Relaxed structures: I-42d ZnGeP2(110) on R-3m RbNdS2(10-11)

3 cells of ZnGeP2(110) on 4 of RbNdS2(10-11), with [1-10] along [01-1-1]; the film is strained by +4.7% and +0.7% in the plane and −0.9% along its normal. The learned potential PET-MAD placed the film on the substrate, for up to three pairs of terminations. DFT then relaxed up to 6 Å on each side of the interface, with the rest of the substrate held and the rest of the film rigid, and the same atoms of each slab alone.

The interface (36 Ge, 24 Nd, 72 P, 24 Rb, 48 S and 36 Zn atoms), relaxed in r2SCAN+rVV10:
240
Lattice="-2.0979 7.733 0 -14.6853 -7.733 0 0 0 57.6" pbc="T T F"
Rb -12.627 -3.271 6.58
Rb -6.333 4.462 6.58
S -14.638 -0.966 7.472
S -10.541 -1.04 7.521
S -6.247 -0.965 7.472
S -2.149 -1.04 7.521
Nd -14.701 -7.323 8.516
Nd -8.407 0.41 8.516
Nd -12.575 0.509 8.571
Nd -4.183 0.509 8.571
S -12.615 -5.38 9.337
S -6.321 2.353 9.337
S -10.461 2.29 9.398
S -2.069 2.29 9.398
Rb -14.724 -2.963 10.174
Rb -10.448 -2.976 10.195
Rb -6.333 -2.963 10.174
Rb -4.155 4.757 10.195
S -12.599 -0.503 11.177
S -8.379 -0.503 11.167
S -4.207 -0.503 11.177
S -2.085 7.23 11.167
Nd -12.59 -6.421 12.083
Nd -10.484 1.291 12.094
Nd -6.296 1.312 12.083
Nd -2.093 1.291 12.094
S -14.685 -4.731 13.102
S -10.489 -4.731 13.102
S -8.392 3.002 13.102
S -4.196 3.002 13.102
Rb -12.587 -2.277 13.939
Rb -8.392 -2.277 13.939
Rb -6.294 5.457 13.939
Rb -2.098 5.457 13.939
S -14.685 0.178 14.776
S -10.489 0.178 14.776
S -6.294 0.178 14.776
S -2.098 0.178 14.776
Nd -14.685 -5.859 15.733
Nd -12.587 1.874 15.733
Nd -8.392 1.875 15.733
Nd -4.196 1.875 15.733
S -12.587 -4.162 16.69
S -8.392 -4.162 16.69
S -6.294 3.571 16.69
S -2.098 3.571 16.69
Rb -14.685 -1.707 17.528
Rb -10.489 -1.707 17.528
Rb -6.294 -1.707 17.528
Rb -4.196 6.026 17.528
S -14.685 -6.986 18.365
S -12.587 0.747 18.365
S -8.392 0.747 18.365
S -4.196 0.747 18.365
Nd -12.587 -5.289 19.322
Nd -10.489 2.444 19.322
Nd -6.294 2.444 19.322
Nd -2.098 2.444 19.322
S -14.685 -3.593 20.279
S -10.489 -3.593 20.279
S -8.392 4.14 20.279
S -4.196 4.14 20.279
Rb -12.587 -1.138 21.116
Rb -8.392 -1.138 21.116
Rb -4.196 -1.138 21.116
Rb -2.098 6.595 21.116
S -12.587 -6.417 21.953
S -10.489 1.316 21.953
S -6.294 1.316 21.953
S -2.098 1.316 21.953
Nd -8.358 2.981 22.841
Nd -10.534 -4.753 22.908
Nd -4.166 3.029 22.942
Nd -14.688 -4.678 23.065
S -8.425 -3.05 23.714
S -6.283 4.699 23.77
S -2.117 4.747 23.972
S -12.526 -3.101 24.197
Rb -6.215 -0.546 24.513
Rb -10.412 -0.632 24.602
Rb -14.779 -0.508 24.866
Rb -1.992 -0.381 24.925
S -8.36 1.7 25.443
S -12.573 1.769 25.495
S -4.212 1.993 25.606
S -14.726 -5.561 25.828
Nd -8.231 -4.259 26.167
Nd -6.457 3.667 26.352
Nd -2.299 3.801 26.717
Nd -12.382 -4.426 26.835
S -6.441 -2.483 26.851
S -4.675 5.444 27.344
S -15.329 -1.868 27.673
Rb -5.044 -0.061 28.029
S -9.968 -3.382 28.103
Rb -11.216 -0.095 28.077
P -13.991 1.296 29.35
P -7.639 -1.057 29.645
P -8.728 2.816 29.604
P -3.209 3.896 29.638
P -12.884 -2.504 29.669
Ge -14.701 -0.957 29.652
P -2.244 0.283 29.732
Zn -4.859 5.602 29.787
Ge -8.43 -3.202 29.861
Zn -13.37 -4.823 30.152
Zn -9.095 0.568 30.349
Ge -3.763 1.915 30.408
Zn -12.796 1.72 31.442
Ge -7.404 3.089 31.545
P -6.559 5.302 31.52
P -9.808 -3.781 31.647
Ge -11.571 -2.206 31.604
P -16.036 -1.214 31.579
Zn -6.361 -0.896 31.595
P -5.641 1.427 31.612
P -10.949 0.097 31.679
Ge -1.004 0.382 31.675
Zn -2.065 4.262 31.71
P -14.98 -5.102 31.759
Zn -8.432 -3.448 33.543
P -12.897 -2.49 33.523
P -7.69 -1.152 33.548
Zn -14.704 -0.881 33.527
P -2.408 0.07 33.53
Ge -9.502 0.454 33.538
P -13.975 1.417 33.531
P -8.7 2.694 33.494
Ge -5.3 5.584 33.51
Ge -13.629 -4.723 33.603
Zn -4.221 1.692 33.564
P -3.505 3.991 33.564
P -15.03 -5.024 35.427
Zn -11.579 -2.154 35.442
Ge -6.336 -0.864 35.44
P -10.834 0.131 35.427
Zn -1.09 0.423 35.442
Ge -12.63 1.713 35.44
Zn -7.384 3.001 35.442
Ge -2.14 4.291 35.44
P -6.638 5.287 35.427
P -9.771 -3.784 35.459
P -16.065 -1.206 35.459
P -5.576 1.371 35.459
Zn -13.676 -4.734 37.346
Ge -8.434 -3.441 37.345
P -7.673 -1.206 37.329
Ge -14.727 -0.864 37.345
Zn -9.48 0.421 37.346
P -13.967 1.372 37.329
Ge -4.238 1.714 37.345
P -3.477 3.95 37.329
Zn -5.284 5.577 37.346
P -12.932 -2.449 37.36
P -2.442 0.129 37.36
P -8.736 2.707 37.36
P -9.785 -3.735 39.233
Ge -11.581 -2.153 39.246
P -16.079 -1.158 39.233
Zn -6.335 -0.866 39.249
Ge -1.091 0.424 39.246
P -5.589 1.42 39.233
Zn -12.628 1.712 39.249
Ge -7.385 3.002 39.246
Zn -2.139 4.29 39.249
P -15.016 -5.073 39.265
P -10.82 0.082 39.265
P -6.625 5.238 39.265
P -12.918 -2.494 41.135
P -2.428 0.083 41.135
P -8.722 2.661 41.135
Ge -13.678 -4.73 41.151
Zn -8.431 -3.445 41.152
P -7.687 -1.16 41.167
Zn -14.725 -0.868 41.152
Ge -9.483 0.425 41.151
P -13.981 1.418 41.167
Zn -4.235 1.71 41.152
P -3.491 3.996 41.167
Ge -5.287 5.581 41.151
P -15.03 -5.024 43.039
P -10.834 0.131 43.039
P -6.638 5.287 43.039
P -9.771 -3.784 43.071
Zn -11.579 -2.154 43.055
P -16.065 -1.206 43.071
Ge -6.336 -0.864 43.053
Zn -1.09 0.423 43.055
P -5.576 1.371 43.071
Ge -12.63 1.713 43.053
Zn -7.384 3.001 43.055
Ge -2.14 4.291 43.053
P -7.673 -1.206 44.941
P -13.967 1.372 44.941
P -3.477 3.95 44.941
Zn -13.676 -4.734 44.958
Ge -8.434 -3.441 44.958
P -12.932 -2.449 44.973
Ge -14.727 -0.864 44.958
P -2.442 0.129 44.973
Zn -9.48 0.421 44.958
Ge -4.238 1.714 44.958
P -8.736 2.707 44.973
Zn -5.284 5.577 44.958
P -14.997 -5.064 46.871
P -9.778 -3.735 46.859
Ge -11.575 -2.144 46.854
P -16.072 -1.158 46.859
Zn -6.331 -0.877 46.856
P -10.802 0.092 46.871
Ge -1.085 0.434 46.854
P -5.583 1.42 46.859
Zn -12.625 1.7 46.856
Ge -7.379 3.012 46.854
Zn -2.136 4.278 46.856
P -6.606 5.247 46.871
P -12.918 -2.476 48.742
P -2.429 0.102 48.742
P -8.722 2.679 48.742
Ge -13.66 -4.719 48.786
P -7.707 -1.187 48.806
Ge -9.464 0.436 48.786
P -14.001 1.391 48.806
P -3.511 3.969 48.806
Ge -5.268 5.591 48.786
Zn -8.465 -3.468 48.853
Zn -14.759 -0.89 48.853
Zn -4.269 1.688 48.853
Zn -11.201 -2.16 50.304
Ge -5.986 -0.667 50.251
Zn -0.711 0.417 50.304
Ge -12.279 1.911 50.251
Zn -7.005 2.995 50.304
Ge -1.79 4.488 50.251
P -14.924 -4.944 50.734
P -10.728 0.211 50.734
P -6.532 5.366 50.734
P -9.617 -3.779 50.948
P -15.911 -1.202 50.948
P -5.422 1.376 50.948

The strained slab of I-42d ZnGeP2(110) alone (36 Ge, 72 P and 36 Zn atoms), relaxed in r2SCAN+rVV10:
144
Lattice="-2.0979 7.733 0 -14.6853 -7.733 0 0 0 34.56" pbc="T T F"
P -7.513 -1.173 6.534
P -13.806 1.405 6.535
P -3.317 3.983 6.535
P -12.825 -2.344 6.748
P -2.336 0.233 6.748
P -8.629 2.811 6.748
Zn -13.277 -4.697 7.204
Zn -9.082 0.458 7.204
Zn -4.886 5.613 7.204
Ge -8.079 -3.21 7.25
Ge -14.372 -0.632 7.251
Ge -3.883 1.945 7.251
Zn -6.354 -0.892 8.632
Zn -12.648 1.686 8.632
Zn -2.158 4.264 8.632
P -15.005 -5.04 8.742
P -9.806 -3.751 8.669
Ge -11.557 -2.123 8.69
P -16.099 -1.173 8.669
P -10.809 0.115 8.742
Ge -1.068 0.455 8.69
P -5.61 1.404 8.67
Ge -7.362 3.032 8.69
P -6.614 5.27 8.743
Ge -13.666 -4.699 10.636
Zn -8.412 -3.444 10.624
P -12.888 -2.469 10.604
P -7.68 -1.137 10.619
Zn -14.706 -0.866 10.625
P -2.398 0.109 10.604
Ge -9.47 0.456 10.636
P -13.974 1.441 10.619
Zn -4.217 1.711 10.625
P -8.692 2.686 10.604
P -3.485 4.018 10.619
Ge -5.274 5.612 10.636
P -15.023 -5.007 12.508
P -9.765 -3.767 12.54
Zn -11.573 -2.137 12.524
P -16.059 -1.189 12.54
Ge -6.329 -0.847 12.522
P -10.828 0.148 12.508
Zn -1.083 0.44 12.524
P -5.569 1.389 12.54
Ge -12.623 1.731 12.522
Zn -7.377 3.018 12.524
Ge -2.134 4.308 12.522
P -6.632 5.304 12.508
Zn -13.669 -4.717 14.427
Ge -8.427 -3.424 14.426
P -12.925 -2.431 14.442
P -7.667 -1.188 14.41
Ge -14.721 -0.846 14.426
P -2.436 0.146 14.442
Zn -9.474 0.438 14.427
P -13.96 1.389 14.41
Ge -4.231 1.731 14.426
P -8.73 2.724 14.442
P -3.471 3.967 14.41
Zn -5.278 5.594 14.427
P -15.01 -5.056 16.346
P -9.779 -3.718 16.314
Ge -11.574 -2.136 16.328
P -16.072 -1.14 16.314
Zn -6.328 -0.848 16.33
P -10.814 0.1 16.346
Ge -1.085 0.442 16.328
P -5.583 1.437 16.314
Zn -12.622 1.729 16.33
Ge -7.378 3.019 16.328
Zn -2.132 4.307 16.33
P -6.618 5.255 16.346
Ge -13.672 -4.713 18.233
Zn -8.425 -3.428 18.233
P -12.911 -2.477 18.216
P -7.681 -1.143 18.248
Zn -14.718 -0.85 18.233
P -2.422 0.1 18.216
Ge -9.476 0.442 18.233
P -13.974 1.435 18.248
Zn -4.229 1.727 18.233
P -8.716 2.678 18.216
P -3.485 4.013 18.248
Ge -5.28 5.598 18.233
P -15.023 -5.007 20.12
Zn -11.573 -2.137 20.136
Ge -6.329 -0.847 20.134
P -10.828 0.148 20.12
Zn -1.083 0.44 20.136
Ge -12.623 1.731 20.134
Zn -7.377 3.018 20.136
Ge -2.134 4.308 20.134
P -6.632 5.304 20.12
P -9.765 -3.767 20.153
P -16.059 -1.189 20.153
P -5.569 1.389 20.153
Zn -13.669 -4.717 22.039
Ge -8.427 -3.424 22.039
P -7.667 -1.188 22.023
Ge -14.721 -0.846 22.039
Zn -9.474 0.438 22.039
P -13.96 1.389 22.023
Ge -4.231 1.731 22.039
P -3.471 3.967 22.023
Zn -5.278 5.594 22.039
P -12.925 -2.431 22.054
P -2.436 0.146 22.054
P -8.73 2.724 22.054
P -9.772 -3.718 23.94
Ge -11.568 -2.127 23.935
P -16.066 -1.14 23.94
Zn -6.325 -0.86 23.937
Ge -1.079 0.451 23.935
P -5.576 1.437 23.94
Zn -12.619 1.718 23.937
Ge -7.373 3.029 23.935
Zn -2.129 4.295 23.937
P -14.991 -5.046 23.952
P -10.795 0.109 23.952
P -6.599 5.264 23.952
P -12.912 -2.459 25.824
P -2.422 0.119 25.824
P -8.716 2.697 25.824
Ge -13.653 -4.702 25.867
Zn -8.459 -3.45 25.935
P -7.7 -1.169 25.888
Zn -14.752 -0.873 25.935
Ge -9.458 0.453 25.867
P -13.994 1.408 25.888
Zn -4.263 1.705 25.935
P -3.505 3.986 25.888
Ge -5.262 5.608 25.867
Ge -5.979 -0.65 27.332
Ge -12.273 1.928 27.332
Ge -1.784 4.505 27.332
Zn -11.194 -2.143 27.385
Zn -0.705 0.434 27.385
Zn -6.998 3.012 27.385
P -14.918 -4.927 27.816
P -10.722 0.228 27.816
P -6.526 5.384 27.816
P -9.611 -3.762 28.029
P -15.905 -1.184 28.029
P -5.415 1.393 28.029
